Relaxed surfaces of In2MnAg3 (Pm)

Miller indices refer to the conventional cell with roughly a = 5.2 Å, b = 4.9 Å, c = 5.2 Å, beta = 120.2°. A slab's termination, or an adsorbate's site, needn't be the most stable one. Unless it was free, the lattice is the bulk crystal's, which may come from another functional.

A (010) slab (36 Ag, 24 In and 12 Mn atoms), relaxed in r2SCAN with the first 24 atoms held:
72
Lattice="8.9695 0 0 0.007 10.3386 0 0 0 26.4907" pbc="T T F"
Ag 4.377 0.814 12.036
Ag 1.488 0.891 12.036
In 7.331 0.918 12.036
Ag 8.867 3.409 12.036
In 2.851 3.489 12.036
Ag 5.966 3.483 12.036
Ag 4.381 5.984 12.036
Ag 1.492 6.06 12.036
In 7.334 6.087 12.036
Ag 8.871 8.578 12.036
In 2.855 8.658 12.036
Ag 5.97 8.652 12.036
In 0.044 0 14.454
Mn 2.999 0.035 14.454
Ag 1.446 2.576 14.454
In 4.53 2.564 14.454
Mn 7.482 2.645 14.454
In 0.048 5.169 14.454
Mn 3.003 5.204 14.454
Ag 5.942 5.156 14.454
Ag 1.45 7.745 14.454
In 4.534 7.733 14.454
Mn 7.486 7.814 14.454
Ag 5.945 10.326 14.454
In 7.42 0.846 6.96
In 2.936 3.418 6.972
In 7.424 6.015 6.96
In 2.94 8.588 6.972
Ag 4.437 0.805 7.211
Ag 1.51 0.851 7.209
Ag 5.995 3.441 7.221
Ag 8.922 3.396 7.22
Ag 1.514 6.02 7.209
Ag 4.441 5.975 7.211
Ag 5.999 8.611 7.221
Ag 8.926 8.565 7.22
In 0.03 0.021 9.596
Mn 2.996 0.003 9.558
Ag 5.974 0.014 9.619
Ag 1.484 2.589 9.619
In 4.509 2.574 9.597
Mn 7.479 2.643 9.575
In 0.033 5.19 9.596
Mn 2.999 5.172 9.558
Ag 5.977 5.184 9.619
In 4.513 7.743 9.597
Ag 1.488 7.759 9.619
Mn 7.483 7.812 9.575
Ag 4.384 0.841 16.887
Ag 1.462 0.86 16.89
In 7.37 0.892 16.916
Ag 8.869 3.438 16.882
In 2.886 3.462 16.914
Ag 5.939 3.45 16.889
Ag 1.466 6.03 16.89
Ag 4.388 6.01 16.887
In 7.374 6.061 16.916
In 2.89 8.632 16.914
Ag 5.943 8.619 16.889
Ag 8.873 8.607 16.882
Ag 5.916 0.035 19.299
Mn 2.949 0.054 19.292
Ag 1.425 2.612 19.302
Mn 7.433 2.69 19.285
Mn 2.952 5.223 19.292
Ag 5.919 5.205 19.299
Ag 1.428 7.781 19.302
Mn 7.437 7.859 19.285
In 8.943 0.052 19.524
In 4.453 2.614 19.521
In 8.947 5.221 19.524
In 4.457 7.784 19.521

A (20-1) slab (48 Ag, 32 In and 16 Mn atoms), relaxed in r2SCAN with the first 48 atoms held:
96
Lattice="4.8363 0 0 0 35.8406 0 0 0 23.0425" pbc="T T F"
Ag 0 1.521 9.787
Mn 0 7.407 9.801
Ag 0 10.481 9.797
Mn 0 16.387 9.817
Ag 0 19.442 9.787
Mn 0 25.327 9.801
Ag 0 28.401 9.797
Mn 0 34.307 9.817
In 0 4.453 9.864
In 0 13.431 9.874
In 0 22.373 9.864
In 0 31.352 9.874
In 2.418 0.027 10.545
In 2.418 8.977 10.536
In 2.418 17.947 10.545
In 2.418 26.898 10.536
Ag 2.418 6.052 10.617
Ag 2.418 15.022 10.619
Ag 2.418 23.972 10.617
Ag 2.418 32.942 10.619
Ag 2.418 2.959 10.668
Ag 2.418 11.917 10.657
Ag 2.418 20.879 10.668
Ag 2.418 29.837 10.657
Mn 0 2.942 12.404
Ag 0 5.997 12.375
Mn 0 11.882 12.389
Ag 0 14.956 12.384
Mn 0 20.862 12.404
Ag 0 23.917 12.375
Mn 0 29.802 12.389
Ag 0 32.876 12.384
In 0 8.928 12.452
In 0 17.907 12.462
In 0 26.848 12.452
In 0 35.827 12.462
In 2.418 4.502 13.132
In 2.418 13.453 13.123
In 2.418 22.423 13.132
In 2.418 31.373 13.123
Ag 2.418 1.577 13.206
Ag 2.418 10.527 13.204
Ag 2.418 16.392 13.244
Ag 2.418 19.497 13.206
Ag 2.418 28.447 13.204
Ag 2.418 34.312 13.244
Ag 2.418 7.434 13.255
Ag 2.418 25.354 13.255
In 0 17.908 7.249
In 0 35.828 7.249
In 0 8.962 7.286
In 0 26.882 7.286
Mn 0 2.909 7.404
Ag 0 5.983 7.428
Mn 0 11.887 7.403
Ag 0 14.965 7.435
Mn 0 20.829 7.404
Ag 0 23.903 7.428
Mn 0 29.807 7.403
Ag 0 32.885 7.435
In 2.418 4.491 7.451
In 2.418 13.475 7.463
In 2.418 22.411 7.451
In 2.418 31.395 7.463
Ag 2.418 1.562 7.919
Ag 2.418 10.543 7.939
Ag 2.418 19.483 7.919
Ag 2.418 28.463 7.939
Ag 2.418 7.444 8.007
Ag 2.418 16.424 8.018
Ag 2.418 25.365 8.007
Ag 2.418 34.344 8.018
Ag 0 1.464 15.039
Ag 0 10.435 15.023
Mn 0 16.394 15.044
Ag 0 19.384 15.039
Ag 0 28.355 15.023
Mn 0 34.314 15.044
Mn 0 7.452 15.06
Mn 0 25.372 15.06
In 0 4.478 15.377
In 0 13.431 15.363
In 0 22.398 15.377
In 0 31.351 15.363
Ag 2.418 2.975 15.655
Ag 2.418 6.034 15.682
Ag 2.418 11.94 15.659
Ag 2.418 14.993 15.675
Ag 2.418 20.896 15.655
Ag 2.418 23.954 15.682
Ag 2.418 29.86 15.659
Ag 2.418 32.913 15.675
In 2.418 0.042 15.791
In 2.418 9.012 15.797
In 2.418 17.962 15.791
In 2.418 26.933 15.797

A (10-2) slab (24 Ag, 16 In and 8 Mn atoms, net moment 0.1 μB), relaxed in r2SCAN with the first 24 atoms held:
48
Lattice="4.8363 0 0 0 8.9695 0 0 0 33.4308" pbc="T T F"
Ag 0 1.453 12.381
In 0 4.537 12.369
Mn 0 7.489 12.45
Ag 2.418 8.874 13.214
In 2.418 2.858 13.294
Ag 2.418 5.973 13.288
In 0 0.055 14.975
Mn 0 3.01 15.01
Ag 0 5.949 14.962
Ag 2.418 4.388 15.789
Ag 2.418 1.499 15.865
In 2.418 7.341 15.892
In 0 4.541 17.539
Ag 0 1.457 17.55
Mn 0 7.493 17.619
Ag 2.418 8.878 18.384
In 2.418 2.862 18.464
Ag 2.418 5.977 18.457
In 0 0.058 20.144
Ag 0 5.952 20.131
Mn 0 3.013 20.179
Ag 2.418 1.502 21.035
Ag 2.418 4.391 20.958
In 2.418 7.345 21.062
In 0 4.588 7.175
Ag 0 1.459 7.426
Mn 0 7.464 7.434
In 2.418 2.878 7.946
Ag 2.418 8.879 7.924
Ag 2.418 6.028 7.979
Ag 0 5.92 9.849
In 0 0.059 9.882
Mn 0 3.01 9.869
Ag 2.418 4.392 10.499
Ag 2.418 1.537 10.656
In 2.418 7.34 10.667
In 0 4.553 22.739
Ag 0 1.447 22.751
Mn 0 7.527 22.869
Ag 2.418 8.89 23.531
In 2.418 2.862 23.598
Ag 2.418 6.027 23.587
Ag 0 5.969 25.341
Mn 0 3.011 25.432
In 0 0.072 25.51
Ag 2.418 4.439 25.986
Ag 2.418 1.509 26.092
In 2.418 7.331 26.309

A (10-1) slab (36 Ag, 24 In and 12 Mn atoms), relaxed in r2SCAN with the first 24 atoms held:
72
Lattice="4.8363 0 0 0 20.7111 0 0 0 26.3698" pbc="T T F"
Ag 2.418 3.448 11.677
Ag 2.418 8.621 11.688
In 0 10.317 11.739
Ag 2.418 13.803 11.677
Ag 2.418 18.977 11.688
In 0 20.673 11.739
In 0 5.15 11.757
In 0 15.506 11.757
Ag 2.418 0.97 13.189
Mn 0 2.552 13.16
Ag 2.418 6.156 13.196
Mn 0 7.739 13.184
Ag 2.418 11.326 13.189
Mn 0 12.907 13.16
Ag 2.418 16.511 13.196
Mn 0 18.095 13.184
In 2.418 3.545 14.581
In 2.418 8.727 14.594
In 2.418 13.901 14.581
In 2.418 19.082 14.594
Ag 0 0.044 14.685
Ag 0 5.217 14.692
Ag 0 10.4 14.685
Ag 0 15.572 14.692
Ag 2.418 0.922 7.292
In 0 2.467 7.318
Ag 2.418 6.084 7.309
In 0 7.623 7.308
Ag 2.418 11.277 7.292
In 0 12.822 7.318
Ag 2.418 16.439 7.309
In 0 17.979 7.308
Ag 2.418 3.551 8.604
Ag 2.418 8.729 8.584
Mn 0 10.226 8.607
Ag 2.418 13.906 8.604
Ag 2.418 19.085 8.584
Mn 0 20.581 8.607
Mn 0 5.049 8.67
Mn 0 15.404 8.67
In 2.418 0.953 10.099
In 2.418 6.142 10.115
In 2.418 11.308 10.099
In 2.418 16.498 10.115
Ag 0 2.592 10.275
Ag 0 7.785 10.265
Ag 0 12.947 10.275
Ag 0 18.141 10.265
Ag 2.418 6.059 16.137
Ag 2.418 16.415 16.137
Ag 2.418 0.864 16.166
In 0 2.534 16.179
In 0 7.739 16.202
Ag 2.418 11.22 16.166
In 0 12.89 16.179
In 0 18.095 16.202
Mn 0 5.127 17.695
Mn 0 15.483 17.695
Ag 2.418 3.635 17.756
Ag 2.418 8.826 17.808
Mn 0 10.321 17.751
Ag 2.418 13.991 17.756
Ag 2.418 19.182 17.808
Mn 0 20.676 17.751
Ag 0 2.493 18.986
Ag 0 7.642 18.996
Ag 0 12.849 18.986
Ag 0 17.997 18.996
In 2.418 6.207 19.102
In 2.418 16.563 19.102
In 2.418 1.054 19.156
In 2.418 11.41 19.156
